Relaxed structures from a DFT study of these cases:
- interstitial Cl in Al3V (I4/mmm)
- off-center Cl on Al's site in Al3V (I4/mmm)
- off-center Cl on V's site in Al3V (I4/mmm)

They can include metastable forms and reference structures, such as a clean host or a free molecule. Learned potentials proposed many of the starting structures, and made any amorphous part.

A periodic cell (Al192ClV64), relaxed in r2SCAN:
257
Lattice="0 0 -16.4825 0 -14.9803 8.2412 -14.9803 0 8.2412" pbc="T T T"
Al 0 -1.888 -14.414
Al -1.891 -0.057 -14.376
Al 0 -3.76 -12.355
V -1.895 -1.909 -12.337
Al -3.765 -0.023 -12.35
Al 0 -0.134 -12.23
Al 0 -9.325 -10.329
Al -1.883 -7.474 -10.315
Al -3.757 -5.62 -10.299
Al 0 -5.62 -10.296
Al -1.885 -3.758 -10.297
Al -5.625 -3.75 -10.299
Al -7.488 -1.878 -10.304
Al -3.757 -1.887 -10.292
Al 0 -1.915 -10.256
Al -9.353 -0.014 -10.308
Al -5.625 -0.004 -10.297
Al -1.891 -0.018 -10.268
V 0 -11.024 -8.336
Al -1.896 -9.317 -8.254
V -3.749 -11.218 -8.245
V -3.758 -7.481 -8.242
V 0 -7.472 -8.239
Al -9.356 -5.619 -8.241
Al -5.625 -5.617 -8.241
Al -1.878 -5.619 -8.239
V -3.754 -3.751 -8.239
V 0 -3.751 -8.237
V -7.491 -3.746 -8.242
Al -9.359 -1.879 -8.242
Al -5.625 -1.876 -8.239
Al -1.882 -1.886 -8.23
V -11.231 -0.017 -8.245
V -7.498 0 -8.243
V -3.752 -0.003 -8.239
V 0 -0.006 -8.24
Cl 0 -13.108 -7.542
Al -3.709 -13.108 -6.189
Al -5.608 -11.239 -6.183
Al -7.484 -9.363 -6.181
Al -3.759 -9.342 -6.172
Al 0 -9.347 -6.172
Al -9.355 -7.489 -6.183
Al -5.625 -7.483 -6.181
Al -1.878 -7.478 -6.172
Al -11.226 -5.619 -6.183
Al -7.49 -5.618 -6.181
Al -3.754 -5.616 -6.183
Al 0 -5.618 -6.184
Al -13.103 -3.757 -6.172
Al -9.355 -3.752 -6.181
Al -1.878 -3.752 -6.179
Al -5.625 -3.746 -6.183
Al -11.221 -1.893 -6.172
Al -7.496 -1.872 -6.181
Al -3.753 -1.88 -6.186
Al 0 -1.885 -6.189
Al -5.626 -0.002 -6.188
Al -1.878 -0.006 -6.189
Al -1.891 -11.178 -6.135
Al -13.09 -0.057 -6.135
Al 0 -13.108 -5.465
Al 0 -0.019 -4.157
V -5.612 -13.108 -4.121
V -1.933 -13.108 -4.054
Al -7.485 -11.234 -4.124
Al -3.765 -11.212 -4.108
V -9.355 -9.358 -4.126
V -5.624 -9.356 -4.118
V -1.895 -9.326 -4.095
Al -11.224 -7.483 -4.127
Al -7.49 -7.488 -4.122
Al -3.759 -7.477 -4.116
Al 0 -7.475 -4.114
V -13.101 -5.619 -4.12
V -9.355 -5.619 -4.121
V -5.626 -5.617 -4.121
V -1.88 -5.617 -4.12
Al -11.221 -3.758 -4.116
Al -3.756 -3.752 -4.127
Al 0 -3.755 -4.128
Al -7.49 -3.747 -4.122
V -13.085 -1.909 -4.095
V -9.356 -1.879 -4.118
V -5.625 -1.877 -4.126
V -1.883 -1.886 -4.139
Al -11.215 -0.023 -4.108
Al -7.495 -0.002 -4.124
Al -3.755 -0.015 -4.144
Al 0 -11.102 -3.989
Al -11.179 -13.108 -2.155
Al -7.492 -13.108 -2.064
Al -13.108 -11.194 -2.098
Al -9.353 -11.221 -2.066
Al -5.625 -11.231 -2.055
Al -11.223 -9.351 -2.072
Al -7.488 -9.357 -2.062
Al -3.757 -9.348 -2.051
Al -13.097 -7.474 -2.074
Al -9.356 -7.486 -2.062
Al -5.625 -7.485 -2.057
Al -1.885 -7.477 -2.056
Al -11.224 -5.62 -2.058
Al -7.49 -5.618 -2.062
Al -3.757 -5.616 -2.058
Al 0 -5.615 -2.055
Al -13.096 -3.758 -2.056
Al -1.883 -3.761 -2.074
Al -9.355 -3.75 -2.057
Al -5.624 -3.749 -2.062
Al -11.223 -1.887 -2.051
Al -7.492 -1.878 -2.062
Al -3.757 -1.885 -2.072
Al 0 -1.911 -2.088
Al -9.356 -0.004 -2.055
Al -5.628 -0.014 -2.066
Al -1.873 -0.041 -2.098
Al -3.763 -13.108 -2.044
Al 0 -13.108 -2.017
Al -1.891 -11.217 -2.027
Al 0 -9.321 -2.015
Al -13.089 -0.018 -2.027
Al -12.92 -13.108 -0.263
V 0 -0.211 -0.095
Al -9.37 -13.108 -0.007
Al -5.628 -13.108 0.002
Al -1.88 -13.108 0.011
V -11.231 -11.218 -0.004
V -7.498 -11.235 -0.002
V -3.752 -11.232 0.003
V 0 -11.229 0.002
Al -9.359 -9.356 0
Al -5.625 -9.359 0.002
Al -13.084 -9.317 -0.013
Al -1.882 -9.349 0.011
V -11.222 -7.481 -0.001
V -7.491 -7.489 0
V -3.754 -7.485 0.003
V 0 -7.484 0.005
Al -13.103 -5.619 0.003
Al -9.356 -5.617 0.001
Al -5.625 -5.619 0.001
Al -1.878 -5.616 0.003
V -11.226 -3.751 0.003
V -3.758 -3.754 -0.001
V 0 -3.764 0.002
V -7.489 -3.746 0
Al -13.098 -1.886 0.011
Al -9.355 -1.876 0.002
Al -5.621 -1.879 0
Al -1.896 -1.918 -0.013
V -11.228 -0.003 0.003
V -7.482 0 -0.002
V -3.749 -0.017 -0.004
Al 0 -13.108 2.048
Al -9.372 -14.976 2.059
Al -11.272 -13.108 2.052
Al -7.499 -13.108 2.057
Al -3.752 -13.108 2.053
Al -13.09 -11.178 2.107
Al -9.372 -11.239 2.059
Al -5.626 -11.233 2.054
Al -1.878 -11.23 2.052
Al -7.496 -9.363 2.06
Al -3.753 -9.355 2.056
Al 0 -9.35 2.052
Al -11.221 -9.342 2.069
Al -13.103 -7.478 2.069
Al -9.355 -7.483 2.06
Al -5.625 -7.489 2.058
Al -1.878 -7.484 2.062
Al -11.226 -5.616 2.058
Al -7.49 -5.618 2.06
Al -3.754 -5.619 2.058
Al 0 -5.617 2.057
Al -13.102 -3.752 2.062
Al -5.625 -3.752 2.06
Al -1.878 -3.757 2.069
Al -9.355 -3.746 2.058
Al -11.228 -1.88 2.056
Al -7.484 -1.872 2.06
Al -3.759 -1.893 2.069
Al -13.102 -0.006 2.052
Al -9.354 -0.002 2.054
V -9.368 -13.108 4.12
V -5.624 -13.108 4.109
V -1.879 -13.108 4.093
Al -11.215 -11.212 4.133
Al -7.495 -11.234 4.117
Al -3.755 -11.221 4.097
Al 0 -11.216 4.084
V -9.356 -9.356 4.123
V -5.625 -9.358 4.115
V -13.085 -9.326 4.146
V -1.883 -9.349 4.102
Al -11.221 -7.477 4.126
Al -7.49 -7.488 4.119
Al -3.756 -7.483 4.114
Al 0 -7.48 4.113
V -13.101 -5.617 4.121
V -9.355 -5.617 4.12
V -5.626 -5.619 4.12
V -1.88 -5.619 4.121
Al -11.224 -3.752 4.114
Al -3.759 -3.758 4.126
Al -7.49 -3.747 4.119
V -13.097 -1.886 4.102
V -9.355 -1.877 4.115
V -5.624 -1.879 4.123
Al -11.225 -0.015 4.097
Al -7.485 -0.002 4.117
V -13.048 -13.108 4.187
Al -3.801 -13.108 6.087
Al 0 -13.108 6.062
Al -1.873 -11.194 6.144
Al -13.108 -0.041 6.144
Al -11.217 -13.108 6.197
Al -7.489 -13.108 6.177
Al -13.089 -11.217 6.214
Al -9.356 -11.231 6.186
Al -5.628 -11.221 6.175
Al -7.492 -9.357 6.179
Al -3.757 -9.351 6.169
Al -11.223 -9.348 6.19
Al -13.096 -7.477 6.185
Al -9.355 -7.485 6.184
Al -5.624 -7.486 6.179
Al -11.224 -5.616 6.183
Al -7.49 -5.618 6.18
Al -13.097 -3.761 6.167
Al -9.356 -3.749 6.179
Al -11.223 -1.885 6.169
Al -2.06 -13.108 7.979
Al -9.353 -13.108 8.243
Al -5.61 -13.108 8.234
V -11.228 -11.232 8.244
V -7.482 -11.235 8.239
Al -9.355 -9.359 8.243
Al -5.621 -9.356 8.241
V -11.226 -7.485 8.244
V -7.489 -7.489 8.241
Al -13.103 -5.616 8.244
V -11.222 -3.754 8.24
Al -13.084 -1.918 8.228
Al -13.1 -13.108 8.252
Al -13.098 -9.349 8.253
Al -5.608 -14.976 10.3
Al -11.228 -13.108 10.294
Al -7.482 -13.108 10.298
Al -13.102 -11.23 10.293
Al -9.354 -11.233 10.295
Al -11.228 -9.355 10.297
Al -13.102 -7.484 10.303
V -13.101 -13.108 12.334
Al -11.225 -11.221 12.338
V -13.097 -9.349 12.343
V -9.356 -13.108 12.35

A periodic cell (Al191ClV64, net moment 2.7 μB), relaxed in r2SCAN:
256
Lattice="0 0 -16.4825 0 -14.9803 8.2412 -14.9803 0 8.2412" pbc="T T T"
Al -1.873 0.001 -14.419
Al 0.001 -3.746 -12.362
V -1.873 -1.872 -12.359
Al -3.752 -0.006 -12.358
Al -1.873 -7.497 -10.303
Al -3.743 -5.619 -10.301
Al -0.002 -5.619 -10.301
Al -5.617 -3.746 -10.301
Al -1.873 -3.746 -10.301
Al -7.491 -1.875 -10.3
Al -3.745 -1.874 -10.301
Al 0 -1.874 -10.301
Al -9.364 -0.002 -10.3
Al -5.62 -0.002 -10.299
Al -1.873 -0.001 -10.302
Cl -1.873 -12.688 -8.241
Al -1.873 -9.381 -8.241
V -3.748 -7.492 -8.241
Al -5.618 -5.616 -8.241
Al -1.873 -5.621 -8.241
V -7.49 -3.747 -8.241
V -3.744 -3.747 -8.241
V -0.001 -3.747 -8.241
Al -9.361 -1.877 -8.241
Al -5.617 -1.873 -8.241
Al -1.873 -1.874 -8.241
V -14.916 -0.055 -8.241
V -11.234 -0.005 -8.241
V -7.494 -0.001 -8.241
Al -5.631 -11.226 -6.179
Al -7.496 -9.357 -6.176
Al -3.754 -9.362 -6.184
Al -9.364 -7.487 -6.181
Al -5.62 -7.486 -6.177
Al -1.873 -7.497 -6.18
Al -11.234 -5.617 -6.182
Al -7.491 -5.617 -6.181
Al -3.743 -5.619 -6.181
Al -0.002 -5.619 -6.181
Al -13.105 -3.749 -6.177
Al -9.361 -3.749 -6.181
Al -5.617 -3.746 -6.181
Al -1.873 -3.746 -6.181
Al -14.973 -1.879 -6.179
Al -11.227 -1.881 -6.176
Al -7.491 -1.875 -6.182
Al -3.745 -1.874 -6.182
Al 0 -1.874 -6.182
Al -13.09 -0.016 -6.175
Al -9.364 -0.002 -6.182
Al -5.62 -0.002 -6.183
Al -1.873 -0.001 -6.181
Al -3.788 -13.112 -6.138
Al -1.873 -11.195 -6.109
V -1.873 -13.098 -4.153
V -5.628 -13.111 -4.107
Al -7.494 -11.233 -4.118
Al -3.757 -11.226 -4.108
V -9.363 -9.36 -4.121
V -5.624 -9.357 -4.115
V -1.873 -9.353 -4.101
Al -11.233 -7.487 -4.123
Al -7.493 -7.487 -4.118
Al -3.747 -7.487 -4.119
V -13.106 -5.618 -4.121
V -9.363 -5.618 -4.121
V -5.619 -5.618 -4.121
V -1.873 -5.617 -4.121
Al -11.233 -3.749 -4.118
Al -7.492 -3.749 -4.123
Al -3.746 -3.746 -4.12
Al 0.001 -3.746 -4.12
V -13.101 -1.88 -4.114
V -9.363 -1.878 -4.121
V -5.624 -1.88 -4.128
V -1.873 -1.872 -4.124
Al -14.974 -0.006 -4.117
Al -11.23 -0.005 -4.117
Al -7.496 -0.005 -4.124
Al -3.752 -0.006 -4.124
Al -11.236 -13.109 -2.064
Al -7.493 -13.109 -2.059
Al -3.748 -13.107 -2.058
Al -13.095 -11.226 -2.062
Al -9.365 -11.235 -2.059
Al -5.622 -11.234 -2.055
Al -1.873 -11.232 -2.058
Al -14.972 -9.362 -2.058
Al -11.229 -9.357 -2.065
Al -7.492 -9.361 -2.059
Al -3.747 -9.359 -2.055
Al -13.105 -7.486 -2.065
Al -9.362 -7.487 -2.06
Al -5.619 -7.488 -2.059
Al -1.873 -7.488 -2.059
Al -11.235 -5.617 -2.06
Al -7.491 -5.617 -2.06
Al -3.744 -5.615 -2.059
Al -0.001 -5.615 -2.059
Al -13.108 -3.746 -2.06
Al -9.365 -3.749 -2.06
Al -5.62 -3.749 -2.064
Al -1.873 -3.74 -2.06
Al -11.234 -1.875 -2.059
Al -7.498 -1.881 -2.065
Al -3.752 -1.879 -2.062
Al -13.105 -0.002 -2.058
Al -9.361 -0.002 -2.059
Al -5.635 -0.016 -2.067
Al -1.873 0.001 -2.064
V -3.743 -14.979 0
V -0.003 -14.979 0
Al -13.11 -13.122 0
Al -9.365 -13.109 0
Al -5.621 -13.109 0
Al -1.873 -13.107 0
V -14.906 -11.218 0
V -11.241 -11.234 0
V -7.494 -11.235 0
V -3.745 -11.237 0
V 0 -11.237 0
Al -9.362 -9.36 0
Al -5.619 -9.361 0
Al -1.873 -9.359 0
Al -13.081 -9.334 0
V -14.977 -7.492 0
V -11.228 -7.482 0
V -7.491 -7.489 0
V -3.745 -7.486 0
V 0 -7.486 0
Al -13.108 -5.616 0
Al -9.362 -5.617 0
Al -5.618 -5.616 0
Al -1.873 -5.612 0
V -7.496 -3.751 0
V -11.236 -3.747 0
V -3.744 -3.739 0
V -0.001 -3.739 0
Al -13.108 -1.873 0
Al -9.364 -1.877 0
Al -5.637 -1.892 0
Al -1.873 -1.841 0
V -3.809 -0.055 0
V -11.232 -0.001 0
V -7.492 -0.005 0
Al -14.937 -13.112 2.103
Al -11.236 -13.109 2.064
Al -7.493 -13.109 2.059
Al -3.748 -13.107 2.058
Al -13.095 -11.226 2.062
Al -9.365 -11.235 2.059
Al -5.622 -11.234 2.055
Al -1.873 -11.232 2.058
Al -14.972 -9.362 2.058
Al -11.229 -9.357 2.065
Al -7.492 -9.361 2.059
Al -3.747 -9.359 2.055
Al -13.105 -7.486 2.065
Al -9.362 -7.487 2.06
Al -5.619 -7.488 2.059
Al -1.873 -7.488 2.059
Al -11.235 -5.617 2.06
Al -7.491 -5.617 2.06
Al -3.744 -5.615 2.059
Al -0.001 -5.615 2.059
Al -13.108 -3.746 2.06
Al -9.365 -3.749 2.06
Al -5.62 -3.749 2.064
Al -1.873 -3.74 2.06
Al -11.234 -1.875 2.059
Al -7.498 -1.881 2.065
Al -3.752 -1.879 2.062
Al -13.105 -0.002 2.058
Al -9.361 -0.002 2.059
Al -5.635 -0.016 2.067
V -13.098 -13.111 4.134
V -9.363 -13.108 4.121
V -5.628 -13.111 4.107
Al -14.968 -11.226 4.133
Al -11.231 -11.233 4.124
Al -7.494 -11.233 4.118
Al -3.757 -11.226 4.108
V -13.102 -9.357 4.126
V -9.363 -9.36 4.121
V -5.624 -9.357 4.115
V -1.873 -9.353 4.101
Al -14.978 -7.487 4.123
Al -11.233 -7.487 4.123
Al -7.493 -7.487 4.118
Al -3.747 -7.487 4.119
V -13.106 -5.618 4.121
V -9.363 -5.618 4.121
V -5.619 -5.618 4.121
V -1.873 -5.617 4.121
Al -11.233 -3.749 4.118
Al -7.492 -3.749 4.123
Al -3.746 -3.746 4.12
V -13.101 -1.88 4.114
V -9.363 -1.878 4.121
V -5.624 -1.88 4.128
Al -14.974 -0.006 4.117
Al -11.23 -0.005 4.117
Al -7.496 -0.005 4.124
V -1.873 -13.098 4.153
Al -3.788 -13.112 6.138
Al -1.873 -11.195 6.109
Al -14.977 -13.107 6.183
Al -11.232 -13.109 6.182
Al -7.489 -13.109 6.177
Al -13.104 -11.234 6.186
Al -9.361 -11.235 6.182
Al -5.631 -11.226 6.179
Al -14.978 -9.359 6.186
Al -11.234 -9.361 6.182
Al -7.496 -9.357 6.176
Al -3.754 -9.362 6.184
Al -13.107 -7.488 6.182
Al -9.364 -7.487 6.181
Al -5.62 -7.486 6.177
Al -11.234 -5.617 6.182
Al -7.491 -5.617 6.181
Al -13.105 -3.749 6.177
Al -9.361 -3.749 6.181
Al -14.973 -1.879 6.179
Al -11.227 -1.881 6.176
Al -13.09 -0.016 6.175
Al -13.105 -13.109 8.241
Al -9.36 -13.109 8.241
Al -5.616 -13.122 8.241
V -11.231 -11.235 8.241
V -7.484 -11.234 8.241
V -3.819 -11.218 8.241
Al -13.107 -9.361 8.241
Al -9.363 -9.36 8.241
Al -5.644 -9.334 8.241
V -11.235 -7.489 8.241
V -7.497 -7.482 8.241
Al -13.107 -5.616 8.241
Al -9.363 -5.617 8.241
V -11.229 -3.751 8.241
Al -13.088 -1.892 8.241
Al -14.977 -13.107 10.299
Al -11.232 -13.109 10.301
Al -7.489 -13.109 10.305
Al -13.104 -11.234 10.297
Al -9.361 -11.235 10.3
Al -14.978 -9.359 10.297
Al -11.234 -9.361 10.3
Al -13.107 -7.488 10.3
V -13.098 -13.111 12.349
Al -14.968 -11.226 12.349
V -9.363 -13.108 12.362
Al -11.231 -11.233 12.359
V -13.102 -9.357 12.356
Al -14.978 -7.487 12.36
Al -14.937 -13.112 14.38

A periodic cell (Al191ClV64, net moment 0.8 μB), relaxed in r2SCAN:
256
Lattice="0 0 -16.4825 0 -14.9803 8.2412 -14.9803 0 8.2412" pbc="T T T"
Al 0 -1.895 -14.401
Al -1.874 -0.026 -14.4
Al 0 -3.752 -12.356
V -1.876 -1.88 -12.355
Al -3.75 -0.007 -12.35
Al 0 -0.008 -12.345
Al 0 -9.379 -10.313
Al -1.871 -7.493 -10.307
Al -3.746 -5.62 -10.302
Al 0 -5.621 -10.3
Al -5.62 -3.746 -10.303
Al -1.874 -3.748 -10.301
Al -7.494 -1.872 -10.304
Al -3.747 -1.876 -10.299
Al 0 -1.877 -10.296
Al -5.621 -0.001 -10.3
Al -1.874 -0.002 -10.295
V -3.741 -11.231 -8.238
V 0 -11.146 -8.202
Al -1.883 -9.349 -8.243
V -3.749 -7.485 -8.242
V 0 -7.493 -8.24
Al -5.619 -5.616 -8.243
Al -1.873 -5.62 -8.243
V -7.492 -3.746 -8.244
V -3.747 -3.746 -8.243
V 0 -3.748 -8.242
Al -9.365 -1.875 -8.244
Al -5.623 -1.874 -8.245
Al -1.872 -1.873 -8.237
V -11.24 -0.004 -8.238
V -7.498 0.001 -8.244
V -3.751 -0.002 -8.248
V 0 -0.001 -8.247
Al -1.94 -13.108 -8.083
Al -5.619 -11.229 -6.181
Al -1.874 -11.209 -6.159
Al -7.488 -9.359 -6.183
Al -3.751 -9.356 -6.178
Al 0 -9.34 -6.16
Al -9.36 -7.489 -6.185
Al -5.618 -7.486 -6.182
Al -1.878 -7.483 -6.176
Al -11.233 -5.62 -6.183
Al -7.49 -5.618 -6.183
Al -3.747 -5.615 -6.183
Al 0 -5.617 -6.181
Al -13.102 -3.752 -6.176
Al -9.362 -3.749 -6.182
Al -5.62 -3.746 -6.185
Al -1.871 -3.744 -6.183
Al -11.229 -1.879 -6.178
Al -7.492 -1.876 -6.183
Al -3.749 -1.875 -6.189
Al 0 -1.864 -6.181
Al -13.106 -0.026 -6.159
Al -9.361 -0.006 -6.181
Al -5.626 -0.001 -6.189
Al -3.768 -13.108 -6.14
Al 0 -13.108 -6.138
V -5.618 -13.108 -4.12
V -1.874 -13.108 -4.115
Al -7.49 -11.235 -4.122
Al -3.75 -11.228 -4.109
Al 0 -11.227 -4.104
V -9.354 -9.358 -4.126
V -5.62 -9.359 -4.12
V -1.876 -9.356 -4.114
Al -11.232 -7.489 -4.126
Al -7.489 -7.488 -4.122
Al -3.748 -7.486 -4.118
Al 0 -7.483 -4.114
V -13.107 -5.621 -4.12
V -9.361 -5.618 -4.122
V -5.62 -5.617 -4.122
V -1.874 -5.615 -4.12
Al -11.232 -3.75 -4.118
Al -7.491 -3.747 -4.122
Al -3.749 -3.746 -4.126
Al 0 -3.742 -4.121
V -13.104 -1.88 -4.114
V -9.36 -1.876 -4.12
V -5.626 -1.878 -4.126
V -1.878 -1.879 -4.135
Al -11.231 -0.007 -4.109
Al -7.49 -0.001 -4.122
Al -3.764 -0.01 -4.141
Al -9.371 -14.974 -2.064
Al -11.274 -13.108 -2.062
Al -7.495 -13.108 -2.062
Al -3.747 -13.108 -2.057
Al 0 -13.108 -2.055
Al -13.077 -11.211 -2.1
Al -9.371 -11.241 -2.064
Al -5.621 -11.234 -2.059
Al -1.874 -11.233 -2.054
Al -11.227 -9.353 -2.07
Al -7.494 -9.364 -2.063
Al -3.747 -9.359 -2.058
Al 0 -9.359 -2.054
Al -13.109 -7.493 -2.065
Al -9.36 -7.487 -2.063
Al -5.62 -7.49 -2.061
Al -1.874 -7.487 -2.059
Al -11.235 -5.62 -2.061
Al -7.49 -5.618 -2.062
Al -3.746 -5.616 -2.061
Al 0 -5.614 -2.059
Al -13.107 -3.748 -2.059
Al -9.36 -3.746 -2.061
Al -5.62 -3.749 -2.063
Al -1.871 -3.742 -2.065
Al -11.234 -1.876 -2.058
Al -7.486 -1.872 -2.063
Al -3.754 -1.882 -2.07
Al 0 -1.856 -2.071
Al -13.106 -0.002 -2.054
Al -9.359 -0.001 -2.059
Al -1.903 -0.024 -2.1
Al -9.374 -13.108 -0.004
Al -5.623 -13.108 -0.002
Al -1.874 -13.108 0.004
V -11.24 -11.231 0.003
V -7.498 -11.236 -0.003
V -3.751 -11.233 -0.007
V 0 -11.234 -0.006
Al -9.365 -9.361 -0.003
Al -5.623 -9.361 -0.004
Al -1.872 -9.362 0.004
Al -13.097 -9.349 -0.001
V -11.232 -7.485 -0.001
V -7.492 -7.489 -0.002
V -3.747 -7.489 -0.002
V 0 -7.487 -0.001
Al -13.108 -5.62 -0.001
Al -9.361 -5.616 -0.002
Al -5.619 -5.619 -0.002
Al -1.873 -5.615 -0.001
V -3.749 -3.75 -0.001
V -11.234 -3.746 -0.002
V -7.488 -3.746 -0.002
V 0 -3.742 0.001
Al -13.108 -1.873 0.004
Al -9.358 -1.874 -0.004
Al -5.615 -1.875 -0.003
Al -1.883 -1.887 -0.001
V 0 -0.09 0.039
V -11.229 -0.002 -0.007
V -7.483 0.001 -0.003
V -3.741 -0.004 0.003
Al -13.041 -13.108 0.159
Al -1.876 -14.977 2.058
Al -11.213 -13.108 2.102
Al -7.495 -13.108 2.057
Al -3.752 -13.108 2.052
Al 0 -13.108 2.065
Al -13.106 -11.209 2.082
Al -9.361 -11.229 2.06
Al -5.626 -11.234 2.052
Al -1.876 -11.239 2.058
Al -11.229 -9.356 2.063
Al -7.492 -9.359 2.058
Al -3.749 -9.36 2.052
Al 0 -9.371 2.061
Al -13.102 -7.483 2.065
Al -9.362 -7.486 2.059
Al -5.62 -7.489 2.057
Al -1.871 -7.491 2.058
Al -11.233 -5.615 2.058
Al -7.49 -5.618 2.058
Al -3.747 -5.62 2.058
Al 0 -5.618 2.06
Al -1.878 -3.752 2.065
Al -13.109 -3.744 2.058
Al -9.36 -3.746 2.057
Al -5.618 -3.749 2.059
Al -11.231 -1.875 2.052
Al -7.488 -1.876 2.058
Al -3.751 -1.879 2.063
Al -9.355 -0.001 2.052
Al -5.619 -0.006 2.06
Al 0 -14.939 4.14
V -13.107 -13.108 4.126
V -9.363 -13.108 4.122
V -5.623 -13.108 4.117
V -1.931 -13.108 4.076
Al 0 -11.276 4.14
Al -11.231 -11.228 4.133
Al -7.49 -11.235 4.119
Al -3.764 -11.226 4.1
V -13.104 -9.356 4.128
V -9.36 -9.359 4.121
V -5.626 -9.358 4.115
V -1.878 -9.357 4.107
Al -11.232 -7.486 4.123
Al -7.491 -7.488 4.119
Al -3.749 -7.489 4.115
Al 0 -7.493 4.12
V -13.107 -5.615 4.121
V -9.361 -5.617 4.119
V -5.62 -5.618 4.119
V -1.874 -5.621 4.121
Al -11.232 -3.746 4.115
Al -7.489 -3.747 4.119
Al -3.748 -3.75 4.123
V -13.102 -1.879 4.107
V -9.354 -1.878 4.115
V -5.62 -1.876 4.121
Al -11.216 -0.01 4.1
Al -7.49 -0.001 4.119
Al -1.903 -11.211 6.141
Al -13.077 -0.024 6.141
Al -5.609 -14.974 6.177
Al -11.233 -13.108 6.185
Al -7.485 -13.108 6.179
Al -3.706 -13.108 6.18
Al -13.106 -11.233 6.187
Al -9.359 -11.234 6.182
Al -5.609 -11.241 6.177
Al -11.234 -9.359 6.184
Al -7.486 -9.364 6.178
Al -3.754 -9.353 6.171
Al -13.107 -7.487 6.182
Al -9.36 -7.49 6.18
Al -5.62 -7.487 6.178
Al -11.235 -5.616 6.18
Al -7.49 -5.618 6.179
Al -13.109 -3.742 6.176
Al -9.36 -3.749 6.178
Al -11.227 -1.882 6.171
Cl 0 -13.108 6.91
Al -13.106 -13.108 8.245
Al -9.357 -13.108 8.24
Al -5.606 -13.108 8.237
V -11.229 -11.233 8.234
V -7.483 -11.236 8.238
Al -13.108 -9.362 8.245
Al -9.358 -9.361 8.238
Al -5.615 -9.361 8.238
V -11.234 -7.489 8.239
V -7.488 -7.489 8.239
Al -13.108 -5.615 8.24
Al -9.361 -5.619 8.239
V -11.232 -3.75 8.241
Al -13.097 -1.887 8.24
Al -13.104 -14.977 10.299
Al -11.228 -13.108 10.294
Al -7.485 -13.108 10.299
Al -13.104 -11.239 10.299
Al -9.355 -11.234 10.293
Al -11.231 -9.36 10.293
Al -13.109 -7.491 10.299
V -13.049 -13.108 12.317
Al -11.216 -11.226 12.342
V -13.102 -9.357 12.348
V -9.358 -13.108 12.359
